Relaxed surfaces of RuSn2Ba3O9 (P4/mmm)

Miller indices refer to the conventional cell with roughly a = 4.1 Å, c = 12.4 Å. A slab's termination, or an adsorbate's site, needn't be the most stable one. Unless it was free, the lattice is the bulk crystal's, which may come from another functional.

A (001) slab (3 Ba, 9 O, 1 Ru and 2 Sn atoms, net moment 2.5 μB), relaxed in RPBE with the first 5 atoms held:
15
Lattice="4.1654 0 0 0 4.1654 0 0 0 26.2754" pbc="T T F"
O 0 0 11.972
Ba 2.083 2.083 11.956
Sn 0 0 14.116
O 2.083 0 14.106
O 0 2.083 14.106
O 0 0 7.957
Ba 2.083 2.083 8.118
Ru 0 0 9.919
O 2.083 0 9.899
O 0 2.083 9.899
O 0 0 16.224
Ba 2.083 2.083 16.334
Sn 0 0 18.327
O 2.083 0 18.326
O 0 2.083 18.326

A (001) slab with H added as an adsorbate (6 Ba, 1 H, 18 O, 2 Ru and 4 Sn atoms, net moment 4.8 μB), relaxed in RPBE with the first 20 atoms held:
31
Lattice="4.1654 4.1654 0 -4.1654 4.1654 0 0 0 26.2754" pbc="T T F"
O 0 0 6.707
O 0 4.165 6.707
Ba -2.083 2.083 6.868
Ba 2.083 2.083 6.868
O 0 2.083 8.649
O -2.083 4.165 8.649
O 2.083 4.165 8.649
O 0 6.248 8.649
Ru 0 0 8.669
Ru 0 4.165 8.669
O 0 0 10.722
Ba -2.083 2.083 10.706
Ba 2.083 2.083 10.706
O 0 4.165 10.722
Sn 0 0 12.866
O 0 2.083 12.856
O -2.083 4.165 12.856
Sn 0 4.165 12.866
O 2.083 4.165 12.856
O 0 6.248 12.856
Ba 2.079 2.083 14.939
O 0.008 0.075 15.007
O 0.008 4.09 15.007
Ba 2.075 6.248 14.969
O -2.074 3.928 17.114
Sn -0.007 4.251 17.13
O 2.091 4.403 17.114
Sn -0.007 8.246 17.13
O -0.354 6.248 17.178
O 0.361 2.083 17.603
H 1.296 2.083 17.903

A (001) slab (6 Ba, 18 O, 2 Ru and 4 Sn atoms, net moment 5.1 μB), relaxed in RPBE with the first 20 atoms held:
30
Lattice="4.1654 4.1654 0 -4.1654 4.1654 0 0 0 26.2754" pbc="T T F"
O 0 0 6.707
O 0 4.165 6.707
Ba -2.083 2.083 6.868
Ba 2.083 2.083 6.868
O 0 2.083 8.649
O -2.083 4.165 8.649
O 2.083 4.165 8.649
O 0 6.248 8.649
Ru 0 0 8.669
Ru 0 4.165 8.669
O 0 0 10.722
Ba -2.083 2.083 10.706
Ba 2.083 2.083 10.706
O 0 4.165 10.722
Sn 0 0 12.866
O 0 2.083 12.856
O -2.083 4.165 12.856
Sn 0 4.165 12.866
O 2.083 4.165 12.856
O 0 6.248 12.856
O 0 4.167 14.975
O 0 8.329 14.975
Ba -2.083 2.083 15.081
Ba 2.083 2.083 15.083
Sn -0.001 0 17.075
O 0.041 2.083 17.068
O -2.082 4.125 17.081
Sn -0.001 4.165 17.075
O 2.084 4.206 17.081
O -0.041 6.248 17.074

A (001) slab with OH added as an adsorbate (6 Ba, 1 H, 19 O, 2 Ru and 4 Sn atoms, net moment 5.3 μB), relaxed in RPBE with the first 20 atoms held:
32
Lattice="4.1654 4.1654 0 -4.1654 4.1654 0 0 0 26.2754" pbc="T T F"
Sn 0 0 6.698
O 0 2.083 6.699
O -2.083 4.165 6.699
Sn 0 4.165 6.698
O 2.083 4.165 6.699
O 0 6.248 6.699
Ba -2.083 2.083 8.692
Ba 2.083 2.083 8.692
O 0 0 8.801
O 0 4.165 8.801
Sn 0 0 10.91
O 0 2.083 10.92
O -2.083 4.165 10.92
Sn 0 4.165 10.91
O 2.083 4.165 10.92
O 0 6.248 10.92
O 0 0 13.054
Ba -2.083 2.083 13.069
Ba 2.083 2.083 13.069
O 0 4.165 13.054
O 2.071 4.273 14.897
O 0.091 2.107 15.122
Ru 0.091 4.126 15.1
O -0.131 6.263 15.109
Ru -0.04 8.281 15.11
O -2.121 4.069 15.245
O 0.208 4.177 16.968
O 3.942 4.161 16.975
Ba -2.064 2.185 17.192
Ba -2.071 6.041 17.199
O -2.013 4.104 18.98
H -2.476 4.11 19.832
